Relaxed structures: SrTi0.75Ge0.25O3/KTa0.75Nb0.25O3 on SrTiO3(001)

Each layer is strained to the substrate's lattice, and an alloy is one ordered cell. In a superlattice, the layers' middles were held while the interfaces relaxed.

A superlattice of the two layers (Ge3K11Nb3O72Sr13Ta8Ti10), relaxed in r2SCAN:
120
Lattice="5.524 0 0 0 5.524 0 0.0015 0 47.25" pbc="T T T"
Ti 2.762 2.762 0.036
Ta 0 0 0.081
K 2.762 0 1.998
O 5.523 0 2.028
K 0 2.762 1.998
O 2.762 2.762 2.006
O 1.379 1.379 4.024
O 4.145 1.379 4.024
Nb 2.762 2.762 3.986
O 1.379 4.145 4.024
O 4.145 4.145 4.024
Ta 0 0 4.066
O 0 0 6.04
K 2.762 0 6.035
K 0 2.762 6.035
O 2.762 2.762 6.044
Ta 0 0 8.049
O 1.38 1.381 8.049
O 4.143 1.38 8.049
Ta 2.762 2.762 8.049
O 1.381 4.144 8.049
O 4.144 4.143 8.049
O 0 0 10.063
K 2.762 0 10.064
K 0 2.762 10.064
O 2.762 2.762 10.058
Ta 0 0 12.074
O 1.381 1.382 12.074
O 4.142 1.381 12.074
Nb 2.762 2.762 12.074
O 1.382 4.143 12.074
O 4.143 4.142 12.074
K 2.762 0 14.084
O 5.524 0 14.085
K 0 2.762 14.084
O 2.762 2.762 14.09
Ta 0 0 16.086
O 1.379 1.38 16.096
O 4.144 1.38 16.096
Ta 2.762 2.762 16.102
O 1.379 4.144 16.096
O 4.145 4.144 16.096
K 2.762 0 18.097
O 5.524 0 18.105
O 2.762 2.762 18.1
K 5.524 2.762 18.108
Ta 5.524 0 20.108
O 1.397 1.365 20.137
O 4.125 1.362 20.138
Nb 2.762 2.762 20.138
O 1.399 4.162 20.137
O 4.127 4.16 20.138
O 0.001 0 22.083
O 2.761 2.762 22.089
Sr 2.762 0 22.248
K 0 2.762 22.191
Ti 0 0 24.08
O 1.405 1.361 24.108
O 4.12 1.361 24.106
Ti 2.763 2.762 24.128
O 1.404 4.163 24.108
O 4.119 4.163 24.106
Sr 2.762 0 26.033
O 5.522 0 26.015
Sr 0 2.762 26.007
O 2.764 2.762 26.062
Ti 0 0 27.937
O 1.402 1.405 27.941
O 4.121 1.403 27.945
Ge 2.762 2.762 27.95
O 1.404 4.121 27.941
O 4.122 4.12 27.945
O 2.759 2.762 29.833
O 0.004 0 29.86
Sr 2.762 0 29.854
Sr 5.524 2.762 29.85
Ti 0.001 0 31.795
O 1.385 1.379 31.797
O 4.145 1.385 31.793
Ti 2.763 2.762 31.795
O 1.38 4.139 31.797
O 4.14 4.145 31.792
Sr 2.763 0 33.742
O 5.521 0 33.734
Sr 5.524 2.762 33.742
O 2.766 2.762 33.765
Ti 0.001 0 35.659
O 1.403 1.404 35.656
O 4.121 1.402 35.661
Ge 2.763 2.762 35.659
O 1.405 4.122 35.656
O 4.123 4.12 35.661
O 0.004 0 37.583
Sr 2.763 0 37.576
Sr 0.001 2.762 37.575
O 2.759 2.762 37.552
Ti 0.001 0 39.515
O 1.385 1.38 39.522
O 4.145 1.384 39.518
Ti 2.763 2.762 39.522
O 1.381 4.14 39.521
O 4.141 4.144 39.517
Sr 2.763 0 41.461
O 5.522 0 41.454
Sr 0.001 2.762 41.461
O 2.765 2.762 41.489
Ti 0.001 0 43.367
O 1.401 1.401 43.372
O 4.124 1.4 43.374
Ge 2.763 2.762 43.387
O 1.402 4.124 43.372
O 4.125 4.123 43.375
O 0.002 0 45.305
Sr 2.763 0 45.275
Sr 0.002 2.762 45.275
O 2.761 2.762 45.266
O 1.39 1.389 47.194
O 4.137 1.389 47.192
O 1.389 4.135 47.194
O 4.136 4.136 47.192
